Relaxed structures from a DFT study of interstitial Fe in B4C (Cm)

They can include metastable forms and reference structures, such as a clean host or a free molecule. Learned potentials proposed many of the starting structures, and made any amorphous part.

A periodic cell (B252C63Fe, net moment 2 μB), relaxed in r2SCAN:
316
Lattice="1.4589 0 13.2618 -10.6971 -8.391 -4.4211 10.6971 -8.391 4.4211" pbc="T T T"
B -8.314 -9.208 -3.094
B -8.326 -7.459 -3.074
B -5.342 -9.756 -2.143
B -5.377 -7.015 -2.148
B -4.463 -11.188 -1.626
B -8.898 -8.356 -1.624
B -4.503 -5.593 -1.631
B -6.245 -11.188 -1.506
B -6.298 -5.591 -1.519
C -5.239 -8.387 -1.316
B -6.588 -8.386 -0.851
B -2.227 -5.594 -0.852
B -2.197 -11.188 -0.841
C -3.533 -11.188 -0.329
C -7.93 -8.388 -0.347
C -3.56 -5.593 -0.335
C -2.643 -13.983 -0.024
B -4.373 -8.389 0.005
C -2.643 -8.394 -0.024
B -0.035 -5.62 -0.002
C -2.653 -2.798 -0.026
B 0.859 -15.329 0.517
B 0.87 -12.621 0.522
B -3.501 -12.549 0.528
B -3.502 -9.828 0.529
B 0.872 -9.756 0.521
B -7.875 -9.748 0.524
B -7.879 -7.027 0.523
B -3.505 -6.955 0.526
B 0.858 -7.047 0.517
B -3.517 -4.232 0.526
B 0.791 -4.182 0.498
B 0.79 -1.412 0.498
B -2.001 -14.875 1.345
B -1.996 -13.082 1.347
B 2.38 -12.088 1.342
B -6.366 -10.286 1.345
B 2.381 -10.289 1.342
B -1.996 -9.295 1.347
B -2.001 -7.501 1.345
B -6.37 -6.495 1.342
B 2.371 -6.527 1.347
B 2.382 -4.778 1.326
B -2.013 -3.701 1.345
B -2.012 -1.893 1.344
B -0.587 -15.847 1.432
B -0.573 -12.096 1.431
B -0.572 -10.28 1.432
B -4.946 -9.3 1.435
B -4.948 -7.483 1.435
B -0.588 -6.53 1.432
B -0.613 -4.718 1.44
Fe 2.096 -2.796 1.359
B -0.613 -0.877 1.439
B 0.932 -15.335 2.276
B -3.431 -12.562 2.277
B 0.943 -12.605 2.272
B 5.321 -12.561 2.271
B -7.804 -9.763 2.275
B -3.433 -9.814 2.278
B 0.944 -9.771 2.271
B 5.32 -9.815 2.272
B -7.807 -7.017 2.272
B -3.432 -6.97 2.273
B 0.931 -7.042 2.276
B 5.321 -6.971 2.272
B -3.444 -4.22 2.276
B 0.877 -4.221 2.309
B 5.354 -4.229 2.279
B 0.876 -1.374 2.311
B -2.559 -13.984 2.793
B 1.82 -11.188 2.788
B -2.559 -8.393 2.792
B 6.195 -8.393 2.79
B 1.799 -5.631 2.796
B -2.57 -2.797 2.79
B 0.022 -11.187 2.899
B -4.354 -8.39 2.906
B 4.399 -8.394 2.903
B -0.004 -5.623 2.913
C 1.07 -13.97 3.104
C -3.302 -11.188 3.102
C 5.447 -11.188 3.098
C -7.676 -8.39 3.099
C 1.07 -8.406 3.103
C -3.306 -5.596 3.1
C 5.458 -5.598 3.105
C 1.059 -2.799 3.151
B -0.273 -13.978 3.577
B -4.644 -11.188 3.583
B 4.104 -11.188 3.574
B -9.018 -8.392 3.58
B -0.273 -8.399 3.577
B 8.47 -8.392 3.569
B -4.648 -5.597 3.577
B 4.109 -5.599 3.57
B -0.29 -2.797 3.585
C -1.611 -13.985 4.082
C -5.983 -11.188 4.081
C 2.767 -11.188 4.08
C -1.611 -8.391 4.082
C 7.137 -8.392 4.086
C -5.987 -5.593 4.08
C 2.766 -5.598 4.074
C -1.628 -2.797 4.085
B 1.945 -13.981 4.42
C 3.678 -13.984 4.394
B -2.428 -11.188 4.42
C -0.692 -11.189 4.391
B 6.31 -11.188 4.422
B -6.806 -8.394 4.422
C -5.074 -8.391 4.396
B 1.945 -8.394 4.42
C 3.677 -8.393 4.394
B 10.663 -8.365 4.419
B -2.439 -5.595 4.424
C -0.709 -5.603 4.401
B 6.324 -5.595 4.426
B 1.949 -2.797 4.448
C 3.689 -2.798 4.399
B -1.556 -12.623 4.942
B 2.818 -12.548 4.944
B -1.554 -9.753 4.941
B 2.817 -9.828 4.945
B 7.181 -9.753 4.946
B -5.933 -6.956 4.941
B -1.566 -7.033 4.948
B 2.819 -6.958 4.943
B 7.191 -7.03 4.947
B -1.565 -4.159 4.947
B 2.82 -4.237 4.946
B -5.933 -9.829 4.951
B -0.051 -15.88 5.764
B 4.325 -13.086 5.762
B -0.041 -12.089 5.757
B -0.041 -10.288 5.756
B -4.426 -9.29 5.768
B 4.324 -9.291 5.763
B -7.377 -7.484 5.849
B -4.427 -7.49 5.764
B 4.328 -7.49 5.763
B -0.052 -6.496 5.765
B -0.051 -4.694 5.764
B 4.33 -3.699 5.766
B -0.052 -0.9 5.764
B 1.373 -14.893 5.851
B 1.377 -13.075 5.851
B -2.997 -12.097 5.853
B 5.739 -12.096 5.855
B -2.997 -10.279 5.853
B 5.74 -10.28 5.855
B -7.378 -9.305 5.856
B 1.376 -9.3 5.85
B 1.373 -7.483 5.851
B -3.007 -6.506 5.856
B 5.749 -6.502 5.855
B -3.006 -4.688 5.857
B 5.752 -4.685 5.856
B 1.375 -3.708 5.861
B 1.376 -1.886 5.861
B -1.475 -12.609 6.687
B 2.892 -12.563 6.692
B -5.86 -9.827 6.7
B -1.473 -9.766 6.686
B 2.891 -9.813 6.693
B 7.254 -9.765 6.696
B -5.863 -6.97 6.69
B -1.486 -7.018 6.695
B 2.891 -6.968 6.692
B 7.264 -7.015 6.695
B -1.488 -4.173 6.693
B 2.893 -4.221 6.697
B 3.765 -13.985 7.21
B -0.594 -11.188 7.2
B -4.99 -8.392 7.209
B 3.765 -8.391 7.209
B -0.611 -5.596 7.211
B 3.768 -2.797 7.213
B 1.969 -13.985 7.322
B -2.377 -11.187 7.318
B 6.335 -11.188 7.325
B -6.791 -8.391 7.318
B 1.969 -8.39 7.322
B 10.693 -8.362 7.335
B -2.409 -5.596 7.325
B 6.343 -5.594 7.327
B 1.971 -2.796 7.328
C -1.347 -13.981 7.516
C -5.702 -11.188 7.508
C 3.024 -11.188 7.517
C -1.346 -8.396 7.516
C 7.391 -8.39 7.521
C -5.734 -5.594 7.518
C 3.021 -5.595 7.52
C -1.358 -2.797 7.515
B 1.683 -11.188 7.995
B -2.692 -8.383 7.98
B 6.049 -8.388 7.998
B 1.679 -5.593 8.001
C 0.345 -11.188 8.498
C -4.027 -8.383 8.493
C 4.71 -8.392 8.501
C 0.338 -5.594 8.5
B -0.482 -13.984 8.839
C 1.25 -13.987 8.814
B -4.761 -11.188 8.781
C -3.062 -11.189 8.811
B 3.889 -11.188 8.841
C 5.619 -11.189 8.817
C -7.53 -8.358 8.805
B -0.482 -8.391 8.838
C 1.25 -8.391 8.814
B 8.258 -8.389 8.845
C 9.988 -8.383 8.822
B -4.864 -5.591 8.838
C -3.131 -5.593 8.817
B 3.891 -5.59 8.843
C 5.623 -5.596 8.817
B -0.491 -2.797 8.838
C 1.244 -2.798 8.815
B -3.945 -9.746 9.349
B 0.388 -15.421 9.363
B -3.946 -12.63 9.35
B 4.76 -12.624 9.365
B 0.393 -12.55 9.36
B 0.392 -9.827 9.361
B 4.761 -9.752 9.365
B 9.13 -9.826 9.368
B -3.99 -7.029 9.364
B 0.389 -6.955 9.362
B 4.762 -7.029 9.363
B 9.132 -6.952 9.369
B -3.99 -4.157 9.364
B 0.384 -4.232 9.364
B 4.765 -4.157 9.371
B 0.385 -1.362 9.363
B 1.899 -14.887 10.183
B 1.9 -13.086 10.181
B -2.449 -12.09 10.186
B 6.27 -12.089 10.185
B -2.449 -10.287 10.185
B 6.271 -10.287 10.185
B 1.899 -9.291 10.181
B 1.899 -7.489 10.182
B -2.48 -6.495 10.185
B 6.269 -6.495 10.185
B -2.481 -4.693 10.183
B 6.271 -4.696 10.188
B 1.896 -3.697 10.185
B 1.897 -1.898 10.184
B -1.056 -14.892 10.271
B -1.043 -13.077 10.274
B 3.319 -12.097 10.273
B -5.337 -10.26 10.257
B 3.319 -10.279 10.274
B -1.044 -9.299 10.273
B 7.69 -9.297 10.278
B -1.056 -7.484 10.271
B 7.691 -7.479 10.277
B -5.434 -6.493 10.272
B 3.32 -6.5 10.27
B 3.32 -4.68 10.278
B -1.062 -3.705 10.27
B -1.062 -1.889 10.27
B 0.458 -15.404 11.11
B 0.467 -12.562 11.109
B 4.834 -12.61 11.114
B 0.466 -9.814 11.11
B 4.835 -9.765 11.113
B 9.208 -9.812 11.115
B 0.459 -6.972 11.109
B 4.833 -7.015 11.112
B 9.212 -6.966 11.115
B 0.453 -4.219 11.109
B 4.839 -4.158 11.12
B 0.454 -1.375 11.108
B 1.337 -13.983 11.627
B 5.71 -11.188 11.631
B 1.337 -8.394 11.627
B 10.086 -8.39 11.632
B 5.707 -5.594 11.63
B 1.33 -2.797 11.62
B -0.459 -13.982 11.744
B 3.913 -11.188 11.744
B -0.459 -8.393 11.743
B 8.288 -8.388 11.747
B 3.906 -5.594 11.739
B -0.468 -2.796 11.739
C 0.598 -11.188 11.933
C 4.963 -8.391 11.939
C 0.573 -5.6 11.933
B 3.619 -13.984 12.41
B 7.998 -11.188 12.415
B 3.619 -8.393 12.41
B 8.005 -5.603 12.402
B 3.738 -2.797 12.691
C 2.281 -13.975 12.918
C 6.659 -11.188 12.921
C 2.281 -8.401 12.918
C 11.035 -8.391 12.921
C 6.67 -5.603 12.914
C 2.259 -2.797 12.891
C 3.191 -11.189 13.236
C 7.566 -8.393 13.238
C 3.166 -5.628 13.226
B 1.458 -11.188 13.26
B 5.833 -8.393 13.26
B 6.706 -9.829 13.786
B 6.708 -6.957 13.784
B 8.215 -9.293 14.605
B 8.217 -7.491 14.605
B 5.264 -13.072 14.693
B 5.263 -9.304 14.693
B 5.263 -7.492 14.694
B 5.359 -3.726 14.678
C 11.27 -8.386 16.354

A periodic cell (B252C63Fe, charge -2), relaxed in r2SCAN:
316
Lattice="1.4589 0 13.2618 -10.6971 -8.391 -4.4211 10.6971 -8.391 4.4211" pbc="T T T"
B -8.301 -9.15 -3.05
B -8.363 -7.419 -3.064
B -5.281 -9.723 -2.12
B -5.365 -7.024 -2.149
B -4.476 -11.188 -1.618
B -8.944 -8.342 -1.599
B -4.498 -5.593 -1.641
B -6.33 -11.188 -1.521
B -6.289 -5.592 -1.525
C -5.176 -8.366 -1.31
B -6.615 -8.625 -1.247
B -2.215 -11.188 -0.847
B -2.213 -5.591 -0.845
C -7.872 -8.408 -0.421
C -3.538 -11.188 -0.314
C -3.554 -5.595 -0.344
C -2.643 -13.988 -0.018
B -4.386 -8.374 0.013
C -2.642 -8.389 -0.018
C -2.65 -2.797 -0.039
B 0.842 -15.329 0.518
B -3.502 -12.557 0.534
B 0.867 -12.621 0.515
B -3.502 -9.82 0.534
B 0.867 -9.756 0.515
B -7.862 -9.735 0.498
B -7.832 -7.067 0.469
B -3.503 -6.953 0.53
B 0.842 -7.048 0.518
B -3.511 -4.233 0.516
B 0.836 -4.108 0.513
B 0.837 -1.486 0.513
B -2.004 -14.888 1.347
B 2.378 -12.088 1.336
B -6.364 -10.285 1.348
B 2.378 -10.289 1.336
B -2.004 -7.489 1.347
B -6.363 -6.498 1.328
B -2.006 -3.699 1.333
B -2.006 -1.896 1.334
B -0.596 -15.869 1.425
B -1.996 -13.091 1.351
B -0.576 -12.097 1.428
B -0.576 -10.279 1.428
B -4.948 -9.294 1.435
B -1.996 -9.285 1.351
B -4.948 -7.478 1.437
B 2.334 -6.566 1.358
B -0.596 -6.508 1.425
B 2.394 -4.836 1.371
B -0.593 -4.692 1.43
B -0.592 -0.903 1.43
Fe 2.372 -2.8 1.485
B -7.796 -7.026 2.246
B 0.898 -15.331 2.274
B -3.433 -12.567 2.279
B 0.94 -12.604 2.266
B 5.324 -12.56 2.263
B -7.802 -9.761 2.262
B -3.433 -9.809 2.279
B 0.94 -9.772 2.266
B 5.323 -9.816 2.263
B -3.435 -6.967 2.277
B 0.898 -7.046 2.274
B 5.332 -6.96 2.273
B 5.42 -4.263 2.302
B -3.438 -4.218 2.266
B 0.916 -4.199 2.285
B 0.918 -1.396 2.285
B -2.56 -13.989 2.796
B 1.817 -11.188 2.783
B -2.559 -8.387 2.795
B 6.199 -8.392 2.78
B 1.752 -5.644 2.822
B -2.558 -2.797 2.781
B 0.017 -11.189 2.896
B -4.356 -8.39 2.908
B 4.407 -8.394 2.896
B -0.011 -5.615 2.907
C 1.065 -13.963 3.101
C -3.308 -11.188 3.103
C 5.449 -11.188 3.091
C -7.67 -8.389 3.093
C 1.065 -8.413 3.1
C -3.307 -5.59 3.098
C 5.521 -5.619 3.111
C 1.111 -2.797 3.132
B 4.08 -5.353 3.163
B -0.246 -2.798 3.539
B -0.275 -13.982 3.575
B -4.652 -11.188 3.58
B 4.106 -11.188 3.565
B -9.014 -8.395 3.564
B -0.275 -8.393 3.575
B 8.484 -8.394 3.576
B -4.651 -5.602 3.566
C 2.826 -5.576 3.999
C -1.612 -13.985 4.085
C -5.988 -11.188 4.087
C 2.768 -11.188 4.072
C -1.612 -8.391 4.085
C 7.143 -8.391 4.077
C -5.988 -5.597 4.073
C -1.59 -2.797 4.061
B 1.959 -13.997 4.404
C 3.689 -13.993 4.379
B -2.437 -11.188 4.425
C -0.7 -11.188 4.393
B 6.315 -11.188 4.414
B -6.805 -8.396 4.421
C -5.073 -8.392 4.402
B 1.959 -8.379 4.404
C 3.689 -8.383 4.379
B -2.442 -5.592 4.421
C -0.716 -5.597 4.394
B 6.31 -5.612 4.434
C 3.699 -2.796 4.418
B 1.967 -2.797 4.451
B -1.563 -12.624 4.948
B 2.821 -12.555 4.931
B -1.563 -9.752 4.947
B 2.821 -9.821 4.931
B 7.186 -9.753 4.937
B -5.933 -6.958 4.942
B -1.566 -7.03 4.943
B 2.866 -6.917 4.889
B 2.835 -4.251 4.918
B -1.559 -4.154 4.934
B -5.938 -9.832 4.96
B 7.194 -7.033 4.952
B 4.334 -7.487 5.748
B -0.048 -15.884 5.751
B 1.393 -14.914 5.821
B 1.378 -13.088 5.837
B 4.327 -13.088 5.752
B -0.047 -12.091 5.76
B 5.744 -12.096 5.847
B -0.047 -10.284 5.76
B 5.744 -10.28 5.847
B -4.434 -9.297 5.777
B 1.379 -9.288 5.837
B 4.327 -9.288 5.751
B -7.377 -7.485 5.846
B -4.428 -7.494 5.768
B 1.393 -7.462 5.821
B -0.047 -6.492 5.752
B -3.004 -4.682 5.848
B -0.049 -4.692 5.754
B 1.384 -3.712 5.847
B 4.334 -3.7 5.769
B 1.383 -1.883 5.847
B -0.049 -0.902 5.754
B -3.006 -12.096 5.862
B -3.006 -10.281 5.862
B -7.382 -9.302 5.855
B -3.007 -6.502 5.853
B 5.749 -6.508 5.858
B 5.748 -4.692 5.856
B -1.485 -12.609 6.695
B 2.891 -12.566 6.678
B -5.875 -9.836 6.72
B -1.486 -9.767 6.694
B 2.891 -9.81 6.678
B 7.26 -9.767 6.687
B -5.865 -6.973 6.692
B -1.483 -7.017 6.687
B 2.9 -6.958 6.666
B 7.262 -7.018 6.698
B -1.486 -4.171 6.683
B 2.895 -4.224 6.683
B 3.765 -13.989 7.195
B -0.608 -11.188 7.206
B -4.992 -8.398 7.214
B 3.765 -8.387 7.195
B -0.609 -5.594 7.199
B 3.764 -2.797 7.211
B 1.972 -13.994 7.303
B -2.411 -11.188 7.341
B 6.342 -11.188 7.317
B -6.791 -8.389 7.323
B 1.972 -8.383 7.303
B 10.687 -8.371 7.328
B -2.407 -5.593 7.316
B 6.341 -5.596 7.329
B 1.971 -2.797 7.312
C -1.356 -13.987 7.515
C -5.776 -11.188 7.535
C 3.02 -11.188 7.506
C -1.355 -8.388 7.515
C 7.391 -8.396 7.518
C -5.74 -5.592 7.516
C 3.027 -5.596 7.514
C -1.363 -2.797 7.504
B 1.678 -11.187 7.981
B -2.699 -8.395 7.997
B 6.046 -8.382 7.987
B 1.683 -5.59 7.985
C 0.344 -11.188 8.495
C -4.033 -8.392 8.497
C 4.709 -8.388 8.494
C 0.342 -5.595 8.486
B -0.482 -13.989 8.832
C 1.252 -13.993 8.803
C -3.095 -11.188 8.849
B 3.886 -11.188 8.832
C 5.618 -11.188 8.808
B -0.482 -8.387 8.832
C 1.252 -8.383 8.803
B 8.255 -8.394 8.842
C 9.981 -8.389 8.814
C -7.523 -8.349 8.81
B -4.867 -5.597 8.838
C -3.134 -5.592 8.805
B 3.892 -5.59 8.842
C 5.624 -5.593 8.824
B -0.488 -2.797 8.82
C 1.245 -2.797 8.8
B -5.132 -11.188 8.986
B 0.385 -4.233 9.345
B 0.385 -1.362 9.345
B 0.389 -15.425 9.356
B -3.973 -12.588 9.355
B 0.393 -12.553 9.353
B 4.759 -12.627 9.356
B -3.974 -9.789 9.354
B 0.392 -9.823 9.353
B 9.138 -9.832 9.355
B 4.759 -9.749 9.356
B -3.993 -7.036 9.361
B 0.39 -6.951 9.357
B 4.764 -7.028 9.364
B 9.131 -6.956 9.364
B -3.992 -4.157 9.355
B 4.759 -4.154 9.381
B 1.899 -14.889 10.177
B 1.897 -13.089 10.173
B -2.444 -12.072 10.174
B 6.268 -12.088 10.177
B -2.445 -10.303 10.175
B 6.267 -10.287 10.177
B 1.898 -9.287 10.173
B 1.898 -7.487 10.177
B -2.484 -6.491 10.169
B 6.269 -6.49 10.189
B -2.484 -4.692 10.169
B 6.262 -4.688 10.198
B -1.064 -3.706 10.248
B 1.894 -3.697 10.171
B -1.065 -1.888 10.248
B 1.894 -1.897 10.171
B -1.056 -14.898 10.264
B -1.048 -13.08 10.264
B 3.317 -12.098 10.264
B 3.317 -10.279 10.264
B -1.048 -9.296 10.264
B 7.693 -9.303 10.269
B -1.056 -7.478 10.264
B 7.69 -7.483 10.273
B -5.441 -6.489 10.281
B 3.32 -6.501 10.267
B 3.315 -4.684 10.276
B -5.356 -9.944 10.418
B 0.459 -15.411 11.107
B 0.462 -12.564 11.102
B 4.831 -12.612 11.107
B 0.462 -9.812 11.102
B 4.831 -9.764 11.107
B 9.211 -9.814 11.104
B 0.46 -6.965 11.107
B 4.833 -7.012 11.113
B 9.213 -6.968 11.108
B 0.447 -4.218 11.089
B 4.822 -4.149 11.141
B 0.447 -1.376 11.089
B 1.331 -13.984 11.619
B 5.706 -11.188 11.623
B 1.331 -8.392 11.619
B 10.088 -8.39 11.62
B 5.705 -5.587 11.636
B 1.316 -2.797 11.59
B -0.464 -13.988 11.74
B 3.909 -11.188 11.735
B -0.464 -8.388 11.74
B 8.289 -8.392 11.737
B 3.906 -5.597 11.744
B -0.476 -2.797 11.716
C 0.585 -11.188 11.926
C 4.957 -8.392 11.937
C 0.585 -5.589 11.931
B 3.613 -13.995 12.413
B 7.994 -11.188 12.408
B 3.613 -8.381 12.413
B 7.998 -5.591 12.42
B 3.7 -2.798 12.818
C 2.271 -13.975 12.911
C 6.655 -11.188 12.912
C 2.271 -8.401 12.911
C 11.038 -8.39 12.907
C 6.664 -5.593 12.919
C 2.203 -2.797 12.857
C 3.187 -11.188 13.228
C 7.562 -8.393 13.226
C 3.174 -5.637 13.231
B 1.45 -11.188 13.254
B 5.829 -8.389 13.259
B 1.455 -5.591 13.259
B 1.455 -0.004 13.259
B 6.705 -9.829 13.776
B 6.703 -6.95 13.783
B 8.213 -9.293 14.59
B 8.213 -7.494 14.59
B 5.267 -13.069 14.69
B 5.267 -9.308 14.689
B 5.256 -7.497 14.703
B 5.342 -4.047 14.845
C 11.282 -8.396 16.352

A periodic cell (B252C63Fe, charge -1, net moment 1 μB), relaxed in r2SCAN:
316
Lattice="1.4589 0 13.2618 -10.6971 -8.391 -4.4211 10.6971 -8.391 4.4211" pbc="T T T"
B -8.266 -9.182 -3.085
B -8.326 -7.45 -3.068
B -5.354 -9.759 -2.145
B -5.376 -7.016 -2.149
B -4.476 -11.188 -1.634
B -8.911 -8.35 -1.622
B -4.501 -5.593 -1.632
B -6.284 -11.187 -1.53
B -6.296 -5.59 -1.52
C -5.234 -8.387 -1.316
B -6.597 -8.407 -0.889
B -2.21 -11.188 -0.848
B -2.219 -5.592 -0.844
C -7.93 -8.385 -0.351
C -3.543 -11.188 -0.331
C -3.557 -5.593 -0.337
B -0.016 -16.761 -0.001
C -2.645 -13.984 -0.024
B -0.004 -11.188 -0.002
B -4.376 -8.387 0.004
C -2.646 -8.393 -0.024
B -0.015 -5.614 -0.002
C -2.649 -2.798 -0.027
B 0.856 -15.326 0.523
B 0.869 -12.62 0.521
B -3.503 -12.549 0.527
B -3.505 -9.827 0.528
B 0.871 -9.756 0.52
B -7.876 -9.747 0.521
B 0.856 -7.05 0.523
B -7.878 -7.03 0.519
B -3.506 -6.954 0.525
B -3.513 -4.231 0.526
B 0.815 -4.173 0.508
B 0.816 -1.42 0.509
B -2.002 -14.88 1.343
B -1.997 -13.083 1.346
B 2.38 -12.088 1.341
B -6.367 -10.287 1.341
B 2.381 -10.289 1.341
B -1.998 -9.293 1.346
B -2.002 -7.496 1.342
B -6.37 -6.494 1.34
B 2.432 -4.804 1.335
B -2.005 -3.702 1.344
B -2.004 -1.892 1.343
B -0.591 -15.853 1.434
B -0.574 -12.096 1.432
B -0.573 -10.279 1.432
B -4.948 -9.299 1.435
B -4.948 -7.482 1.434
B -0.591 -6.523 1.433
B 2.37 -6.535 1.354
B -0.601 -4.715 1.439
Fe 2.112 -2.798 1.368
B -0.6 -0.879 1.439
B 0.923 -15.33 2.273
B -3.432 -12.563 2.275
B 0.943 -12.604 2.272
B 5.323 -12.56 2.271
B -7.802 -9.763 2.273
B -3.433 -9.813 2.276
B 0.944 -9.771 2.27
B 5.322 -9.816 2.272
B -7.807 -7.016 2.27
B -3.433 -6.969 2.273
B 0.922 -7.046 2.274
B 5.322 -6.968 2.271
B -3.439 -4.218 2.275
B 0.898 -4.211 2.298
B 5.346 -4.226 2.277
B 0.9 -1.383 2.299
B -2.559 -13.985 2.791
B 1.819 -11.188 2.787
B -2.559 -8.391 2.791
B 6.196 -8.393 2.789
B 1.783 -5.635 2.8
B -2.564 -2.797 2.79
B 0.022 -11.187 2.898
B -4.354 -8.389 2.905
B 4.4 -8.394 2.901
B 0.002 -5.622 2.914
C 1.07 -13.965 3.104
C -3.304 -11.188 3.101
C 5.45 -11.188 3.099
C -7.675 -8.389 3.098
C 1.071 -8.411 3.104
C -3.305 -5.595 3.1
C 5.466 -5.599 3.106
C 1.073 -2.798 3.148
B 4.1 -5.573 3.52
B -0.275 -13.99 3.569
B -4.645 -11.188 3.583
B 4.107 -11.188 3.573
B -9.016 -8.395 3.579
B -0.274 -8.385 3.568
B 8.478 -8.393 3.577
B -4.647 -5.597 3.575
B -0.277 -2.799 3.561
C -1.612 -13.986 4.081
C -5.983 -11.188 4.081
C 2.768 -11.188 4.079
C -1.611 -8.389 4.08
C 7.14 -8.392 4.084
C -5.986 -5.591 4.078
C 2.77 -5.599 4.067
C -1.617 -2.797 4.082
B 1.946 -13.98 4.418
C 3.678 -13.983 4.393
B -2.429 -11.187 4.42
C -0.694 -11.188 4.39
B 6.314 -11.188 4.423
B -6.807 -8.393 4.423
C -5.074 -8.39 4.394
B 1.946 -8.394 4.418
C 3.679 -8.393 4.393
B -2.437 -5.593 4.424
C -0.707 -5.603 4.4
B 6.321 -5.597 4.426
B 1.947 -2.796 4.449
C 3.684 -2.797 4.397
B -1.557 -12.624 4.941
B 2.819 -12.548 4.943
B -1.555 -9.751 4.94
B 2.818 -9.827 4.944
B 7.185 -9.754 4.945
B -5.932 -6.955 4.94
B -1.565 -7.032 4.948
B 2.824 -6.954 4.937
B 7.191 -7.03 4.946
B -1.561 -4.156 4.943
B 2.82 -4.237 4.941
B -5.934 -9.828 4.952
B -0.051 -15.88 5.764
B 1.374 -14.892 5.849
B 4.326 -13.085 5.762
B -0.043 -12.088 5.756
B -0.042 -10.287 5.756
B -4.428 -9.289 5.766
B 1.377 -9.3 5.85
B 4.325 -9.291 5.762
B -7.374 -7.482 5.85
B -4.426 -7.489 5.761
B 1.376 -7.481 5.847
B 4.328 -7.491 5.761
B -0.051 -6.495 5.764
B -0.05 -4.694 5.764
B 4.33 -3.698 5.762
B -0.05 -0.9 5.765
B 1.377 -13.075 5.85
B -2.999 -12.096 5.852
B 5.742 -12.095 5.855
B -2.998 -10.278 5.853
B 5.743 -10.28 5.855
B -7.376 -9.301 5.859
B -3.006 -6.504 5.855
B 5.748 -6.503 5.854
B -3.004 -4.686 5.855
B 5.75 -4.686 5.855
B 1.377 -3.707 5.861
B 1.377 -1.886 5.862
B -1.477 -12.608 6.687
B 2.892 -12.562 6.691
B -5.86 -9.828 6.702
B -1.476 -9.766 6.685
B 2.891 -9.812 6.692
B 7.259 -9.765 6.694
B -5.861 -6.969 6.689
B -1.486 -7.018 6.694
B 2.892 -6.967 6.688
B 7.263 -7.015 6.694
B -1.485 -4.173 6.692
B 2.894 -4.221 6.694
B 3.765 -13.985 7.208
B -0.598 -11.188 7.199
B -4.989 -8.391 7.207
B 3.765 -8.391 7.207
B -0.61 -5.596 7.21
B 3.769 -2.797 7.211
B 1.969 -13.984 7.32
B -2.386 -11.187 7.323
B 6.339 -11.187 7.324
B -6.789 -8.386 7.322
B 1.97 -8.389 7.32
B 10.7 -8.362 7.336
B -2.408 -5.596 7.324
B 6.342 -5.595 7.325
B 1.974 -2.797 7.328
C -1.347 -13.98 7.515
C -5.709 -11.188 7.5
C 3.022 -11.188 7.517
C -1.347 -8.395 7.515
C 7.392 -8.389 7.521
C -5.736 -5.593 7.52
C 3.022 -5.595 7.519
C -1.356 -2.797 7.515
B 1.68 -11.187 7.993
B -2.693 -8.386 7.983
B 6.05 -8.387 7.996
B 1.681 -5.59 8
C 0.343 -11.188 8.497
C -4.026 -8.382 8.49
C 4.711 -8.393 8.499
C 0.34 -5.594 8.5
B -0.483 -13.983 8.838
C 1.249 -13.986 8.813
B -4.812 -11.189 8.804
C -3.072 -11.19 8.813
B 3.889 -11.187 8.841
C 5.62 -11.188 8.817
C -7.531 -8.35 8.803
B -0.483 -8.391 8.838
C 1.249 -8.391 8.813
B 8.261 -8.389 8.845
C 9.991 -8.383 8.821
B -4.863 -5.591 8.839
C -3.13 -5.592 8.817
B 3.891 -5.59 8.844
C 5.624 -5.596 8.815
B -0.488 -2.796 8.839
C 1.247 -2.798 8.816
B -3.96 -12.622 9.347
B -3.961 -9.756 9.345
B 0.388 -15.421 9.363
B 4.761 -12.624 9.365
B 0.39 -12.549 9.36
B 0.388 -9.827 9.361
B 4.762 -9.751 9.364
B 9.134 -9.828 9.365
B -3.991 -7.031 9.364
B 0.389 -6.955 9.362
B 4.763 -7.03 9.361
B 9.133 -6.953 9.368
B -3.988 -4.156 9.363
B 0.386 -4.231 9.365
B 4.765 -4.157 9.373
B 0.388 -1.363 9.364
B 1.899 -14.886 10.182
B 1.898 -13.085 10.18
B -2.458 -12.087 10.186
B 6.27 -12.089 10.184
B -2.459 -10.287 10.186
B 6.271 -10.287 10.184
B 1.897 -9.291 10.18
B 1.899 -7.49 10.182
B -2.48 -6.493 10.183
B 6.27 -6.496 10.182
B -2.48 -4.691 10.183
B 6.27 -4.697 10.188
B 1.899 -3.697 10.186
B 1.9 -1.898 10.185
B -1.057 -14.892 10.269
B -1.049 -13.076 10.272
B 3.318 -12.096 10.272
B 3.319 -10.278 10.273
B -5.375 -10.171 10.257
B -1.05 -9.299 10.272
B 7.693 -9.297 10.276
B -1.056 -7.483 10.27
B 7.692 -7.48 10.277
B -5.437 -6.489 10.274
B 3.322 -6.502 10.269
B 3.322 -4.683 10.28
B -1.059 -3.705 10.27
B -1.058 -1.888 10.27
B 0.458 -15.406 11.11
B 0.464 -12.562 11.108
B 4.834 -12.611 11.114
B 0.462 -9.813 11.109
B 4.835 -9.764 11.114
B 9.21 -9.811 11.114
B 0.459 -6.97 11.109
B 4.835 -7.016 11.111
B 9.212 -6.966 11.114
B 0.456 -4.218 11.111
B 4.839 -4.157 11.123
B 0.458 -1.375 11.11
B 1.335 -13.982 11.626
B 5.71 -11.188 11.63
B 1.335 -8.394 11.626
B 10.086 -8.39 11.632
B 5.708 -5.595 11.628
B 1.337 -2.797 11.626
B -0.461 -13.983 11.742
B 3.913 -11.187 11.743
B -0.461 -8.391 11.742
B 8.288 -8.387 11.746
B 3.908 -5.598 11.743
B -0.463 -2.796 11.739
C 0.59 -11.188 11.934
C 4.961 -8.392 11.941
C 0.579 -5.599 11.935
B 3.618 -13.992 12.416
B 8 -11.188 12.415
B 3.617 -8.383 12.415
B 8.005 -5.599 12.405
B 3.749 -2.798 12.726
C 2.277 -13.972 12.917
C 6.661 -11.188 12.919
C 2.276 -8.404 12.917
C 11.037 -8.391 12.921
C 6.671 -5.604 12.911
C 2.263 -2.797 12.893
C 3.19 -11.189 13.235
C 7.567 -8.395 13.238
C 3.166 -5.636 13.224
B 5.834 -8.393 13.261
B 6.708 -9.83 13.785
B 6.707 -6.955 13.784
B 8.216 -9.295 14.605
B 8.217 -7.493 14.604
B 5.267 -13.069 14.692
B 5.266 -9.307 14.692
B 5.26 -7.497 14.697
B 5.322 -3.818 14.681
C 11.276 -8.385 16.356
